Relaxed structures from a DFT study of the etch step *AlF3 + HF(g) → *AlF3-F + H (on 1 O) (HF splitting its H-F bond) on fluorinated α-Al2O3(0001), with 15.3 bridging F per nm²

They can include metastable forms, forms that only their symmetry keeps from distorting, and reference structures, such as a clean host or a free molecule. Many lattices were held, and may come from another functional. Learned potentials proposed many of the starting structures, and made any amorphous part.

A slab (42 Al, 43 F, 1 H and 42 O atoms), relaxed in r2SCAN+rVV10 with the first 28 atoms held:
128
Lattice="12.5758 0 0 -6.2879 10.891 0 0 0 22.5" pbc="T T F"
F 10.91 0.639 6
F 1.387 1.123 6
F 3.873 1.349 6
F 6.419 2.195 6
F 9.472 2.679 6
F -0.618 2.905 6
F 1.928 3.751 6
F 4.981 4.235 6
F 7.466 4.461 6
F -2.563 5.307 6
F 0.489 5.791 6
F 2.975 6.017 6
F 5.521 6.863 6
F -4.002 7.347 6
F -1.516 7.573 6
F 1.03 8.419 6
F 4.082 8.903 6
F 6.568 9.129 6
F -3.462 9.975 6
F -0.409 10.459 6
F 2.077 10.684 6
Al 5.391 1.038 6.824
Al 0.899 2.593 6.824
Al 8.984 4.149 6.824
Al 4.492 5.705 6.824
Al 0.001 7.261 6.824
Al -4.491 8.817 6.824
Al 3.594 10.373 6.824
Al 2.696 0.519 7.152
Al 10.78 2.074 7.151
Al 6.289 3.63 7.152
Al 1.798 5.187 7.151
Al -2.694 6.743 7.152
Al 5.391 8.299 7.152
Al 0.899 9.854 7.152
O 4.281 0.077 8.064
O 6.777 0.557 8.064
O 9.605 0.923 8.064
O -0.211 1.633 8.065
O 2.285 2.113 8.064
O 5.114 2.479 8.064
O 7.874 3.188 8.064
O 10.37 3.668 8.064
O 0.622 4.035 8.064
O 3.382 4.744 8.064
O 5.879 5.224 8.064
O 8.707 5.59 8.064
O -1.108 6.3 8.065
O 1.387 6.779 8.066
O 4.215 7.146 8.064
O 6.976 7.857 8.064
O -3.103 8.336 8.064
O -0.276 8.702 8.064
O 2.484 9.412 8.064
O 4.981 9.892 8.065
O -4.768 10.258 8.065
Al 0.001 0 8.884
Al 8.085 1.556 8.882
Al 3.594 3.112 8.88
Al -0.899 4.666 8.876
Al 7.188 6.225 8.882
Al 2.696 7.78 8.881
Al -1.796 9.335 8.881
Al 5.391 1.037 9.421
Al 0.898 2.592 9.419
Al 8.981 4.149 9.42
Al 4.495 5.706 9.419
Al 0.001 7.261 9.421
Al -4.491 8.818 9.421
Al 3.594 10.372 9.421
O 8.361 0.114 10.237
O 11.19 0.482 10.239
O 1.111 0.961 10.237
O 3.869 1.671 10.237
O 6.698 2.039 10.237
O 9.197 2.517 10.237
O -0.622 3.227 10.238
O 2.204 3.595 10.237
O 4.704 4.073 10.238
O 7.463 4.782 10.237
O -2.286 5.152 10.235
O 0.215 5.625 10.243
O 2.974 6.337 10.235
O 5.8 6.707 10.237
O 8.298 7.185 10.237
O -1.519 7.892 10.237
O 1.309 8.26 10.238
O 3.806 8.739 10.237
O 6.565 9.45 10.238
O -3.182 9.818 10.237
O -0.684 10.295 10.236
Al 1.804 5.189 11.147
Al 2.694 0.518 11.16
Al 10.778 2.073 11.159
Al 6.29 3.631 11.16
Al -2.696 6.746 11.159
Al 5.39 8.299 11.161
Al 0.899 9.854 11.16
Al 0.001 0 11.476
Al 8.085 1.556 11.473
Al 3.598 3.11 11.47
Al -0.908 4.67 11.463
Al 7.187 6.224 11.472
Al 2.695 7.78 11.472
Al -1.796 9.337 11.472
F 7.056 0.401 12.304
F 9.601 1.243 12.304
F -0.481 1.477 12.301
F 2.558 1.962 12.3
F 5.111 2.798 12.304
F 7.601 3.026 12.303
F -1.924 3.513 12.306
F 0.611 4.342 12.316
F 3.097 4.574 12.307
F 6.157 5.069 12.303
F 8.703 5.91 12.303
F -1.383 6.136 12.303
F 1.665 6.616 12.3
F 4.21 7.464 12.304
F 6.701 7.693 12.304
F -2.825 8.181 12.304
F -0.281 9.021 12.304
F 2.208 9.247 12.306
F 5.258 9.736 12.305
F -4.77 10.578 12.304
F -2.281 10.809 12.302
H 0.894 3.229 13.866
F 0.954 2.825 14.696

A slab (42 Al, 43 F, 1 H and 42 O atoms), relaxed in r2SCAN+rVV10 with the first 28 atoms held:
128
Lattice="12.5758 0 0 -6.2879 10.891 0 0 0 22.5" pbc="T T F"
F 10.91 0.639 6
F 1.387 1.123 6
F 3.873 1.349 6
F 6.419 2.195 6
F 9.472 2.679 6
F -0.618 2.905 6
F 1.928 3.751 6
F 4.981 4.235 6
F 7.466 4.461 6
F -2.563 5.307 6
F 0.489 5.791 6
F 2.975 6.017 6
F 5.521 6.863 6
F -4.002 7.347 6
F -1.516 7.573 6
F 1.03 8.419 6
F 4.082 8.903 6
F 6.568 9.129 6
F -3.462 9.975 6
F -0.409 10.459 6
F 2.077 10.684 6
Al 5.391 1.038 6.824
Al 0.899 2.593 6.824
Al 8.984 4.149 6.824
Al 4.492 5.705 6.824
Al 0.001 7.261 6.824
Al -4.491 8.817 6.824
Al 3.594 10.373 6.824
Al 2.695 0.519 7.152
Al 10.78 2.074 7.152
Al 6.289 3.63 7.151
Al 1.797 5.187 7.152
Al -2.693 6.742 7.151
Al 5.39 8.299 7.151
Al 0.899 9.854 7.152
O 4.281 0.077 8.065
O 6.777 0.557 8.064
O 9.605 0.923 8.064
O -0.211 1.633 8.065
O 2.286 2.112 8.064
O 5.113 2.479 8.064
O 7.873 3.189 8.066
O 10.37 3.668 8.064
O 0.622 4.034 8.065
O 3.383 4.744 8.064
O 5.88 5.224 8.064
O 8.706 5.59 8.065
O -1.109 6.3 8.064
O 1.388 6.78 8.064
O 4.216 7.146 8.064
O 6.975 7.857 8.064
O -3.104 8.336 8.064
O -0.276 8.702 8.064
O 2.484 9.412 8.064
O 4.981 9.892 8.065
O -4.768 10.258 8.065
Al 0.001 0.001 8.883
Al 8.086 1.555 8.881
Al 3.593 3.111 8.88
Al -0.898 4.668 8.882
Al 7.186 6.226 8.876
Al 2.695 7.78 8.882
Al -1.795 9.334 8.881
Al 5.39 1.035 9.419
Al 0.898 2.593 9.421
Al 8.983 4.149 9.421
Al 4.491 5.706 9.418
Al 0.002 7.261 9.421
Al -4.489 8.819 9.42
Al 3.594 10.372 9.421
O 8.361 0.114 10.237
O 11.189 0.482 10.239
O 1.112 0.96 10.238
O 3.871 1.67 10.238
O 6.697 2.036 10.236
O 9.195 2.516 10.238
O -0.622 3.225 10.238
O 2.208 3.594 10.237
O 4.707 4.074 10.237
O 7.46 4.781 10.244
O -2.285 5.149 10.237
O 0.214 5.627 10.236
O 2.972 6.337 10.236
O 5.802 6.705 10.237
O 8.3 7.184 10.235
O -1.519 7.893 10.236
O 1.309 8.262 10.237
O 3.807 8.739 10.237
O 6.566 9.448 10.238
O -3.182 9.818 10.237
O -0.684 10.295 10.236
Al 6.287 3.624 11.148
Al 2.695 0.518 11.161
Al 10.78 2.074 11.161
Al 1.798 5.188 11.159
Al -2.69 6.742 11.159
Al 5.391 8.3 11.158
Al 0.9 9.853 11.16
Al 0 0 11.475
Al 8.085 1.556 11.473
Al 3.59 3.11 11.469
Al -0.895 4.667 11.473
Al 7.195 6.231 11.462
Al 2.696 7.779 11.474
Al -1.795 9.335 11.472
F 7.055 0.402 12.304
F 9.599 1.245 12.306
F -0.486 1.469 12.306
F 2.564 1.956 12.304
F 5.108 2.812 12.308
F 7.593 3.03 12.3
F -1.926 3.513 12.305
F 0.622 4.352 12.302
F 3.117 4.584 12.3
F 6.149 5.081 12.316
F 8.701 5.909 12.303
F -1.382 6.136 12.304
F 1.666 6.623 12.302
F 4.216 7.458 12.298
F 6.701 7.689 12.305
F -2.825 8.179 12.303
F -0.28 9.021 12.304
F 2.211 9.25 12.303
F 5.259 9.734 12.304
F -4.772 10.576 12.305
F -2.281 10.804 12.304
H 5.012 5.444 13.849
F 4.64 5.623 14.677

A slab (42 Al, 43 F, 1 H and 42 O atoms), relaxed in r2SCAN+rVV10 with the first 28 atoms held:
128
Lattice="12.5758 0 0 -6.2879 10.891 0 0 0 22.5" pbc="T T F"
F 10.91 0.639 6
F 1.387 1.123 6
F 3.873 1.349 6
F 6.419 2.195 6
F 9.472 2.679 6
F -0.618 2.905 6
F 1.928 3.751 6
F 4.981 4.235 6
F 7.466 4.461 6
F -2.563 5.307 6
F 0.489 5.791 6
F 2.975 6.017 6
F 5.521 6.863 6
F -4.002 7.347 6
F -1.516 7.573 6
F 1.03 8.419 6
F 4.082 8.903 6
F 6.568 9.129 6
F -3.462 9.975 6
F -0.409 10.459 6
F 2.077 10.684 6
Al 5.391 1.038 6.824
Al 0.899 2.593 6.824
Al 8.984 4.149 6.824
Al 4.492 5.705 6.824
Al 0.001 7.261 6.824
Al -4.491 8.817 6.824
Al 3.594 10.373 6.824
Al 2.696 0.519 7.152
Al 10.78 2.074 7.151
Al 6.289 3.631 7.151
Al 1.798 5.187 7.151
Al -2.694 6.742 7.151
Al 5.391 8.298 7.152
Al 0.899 9.854 7.152
O 4.281 0.077 8.064
O 6.777 0.557 8.064
O 9.605 0.923 8.065
O -0.211 1.633 8.065
O 2.286 2.113 8.064
O 5.114 2.479 8.064
O 7.874 3.189 8.064
O 10.37 3.668 8.063
O 0.622 4.035 8.064
O 3.382 4.744 8.064
O 5.879 5.224 8.064
O 8.707 5.591 8.064
O -1.108 6.3 8.065
O 1.387 6.779 8.066
O 4.215 7.146 8.064
O 6.975 7.856 8.064
O -3.104 8.336 8.064
O -0.276 8.702 8.064
O 2.484 9.412 8.064
O 4.981 9.892 8.065
O -4.768 10.258 8.065
Al 0.001 0 8.883
Al 8.085 1.556 8.881
Al 3.594 3.112 8.879
Al -0.899 4.666 8.877
Al 7.187 6.224 8.882
Al 2.696 7.78 8.882
Al -1.796 9.335 8.881
Al 5.391 1.037 9.421
Al 0.898 2.592 9.418
Al 8.982 4.15 9.42
Al 4.494 5.706 9.419
Al 0 7.261 9.421
Al -4.491 8.818 9.42
Al 3.594 10.372 9.421
O 8.362 0.114 10.238
O 11.19 0.483 10.239
O 1.111 0.961 10.236
O 3.869 1.67 10.238
O 6.698 2.038 10.238
O 9.196 2.517 10.237
O -0.622 3.227 10.236
O 2.206 3.595 10.235
O 4.705 4.073 10.238
O 7.463 4.782 10.237
O -2.285 5.151 10.235
O 0.215 5.625 10.243
O 2.973 6.337 10.236
O 5.8 6.706 10.238
O 8.298 7.185 10.237
O -1.52 7.893 10.238
O 1.308 8.26 10.238
O 3.806 8.739 10.238
O 6.564 9.45 10.239
O -3.183 9.818 10.236
O -0.684 10.295 10.237
Al 2.694 0.518 11.159
Al 10.778 2.075 11.156
Al 6.291 3.631 11.161
Al 1.802 5.187 11.151
Al -2.696 6.745 11.16
Al 5.39 8.299 11.163
Al 0.899 9.854 11.16
Al 0.001 0 11.475
Al 8.086 1.556 11.473
Al 3.6 3.112 11.468
Al -0.905 4.671 11.464
Al 7.186 6.225 11.472
Al 2.694 7.778 11.473
Al -1.796 9.337 11.472
F 7.057 0.4 12.305
F 9.604 1.243 12.302
F -0.477 1.48 12.3
F 2.556 1.965 12.3
F 5.11 2.798 12.305
F 7.601 3.025 12.304
F -1.923 3.513 12.305
F 0.613 4.335 12.311
F 3.099 4.575 12.306
F 6.158 5.068 12.304
F 8.703 5.91 12.303
F -1.382 6.137 12.303
F 1.664 6.615 12.3
F 4.209 7.465 12.305
F 6.7 7.693 12.305
F -2.825 8.181 12.304
F -0.282 9.022 12.305
F 2.207 9.246 12.306
F 5.259 9.738 12.307
F -4.771 10.581 12.304
F -2.281 10.809 12.301
H 0.858 2.921 13.802
F 0.902 2.619 14.675
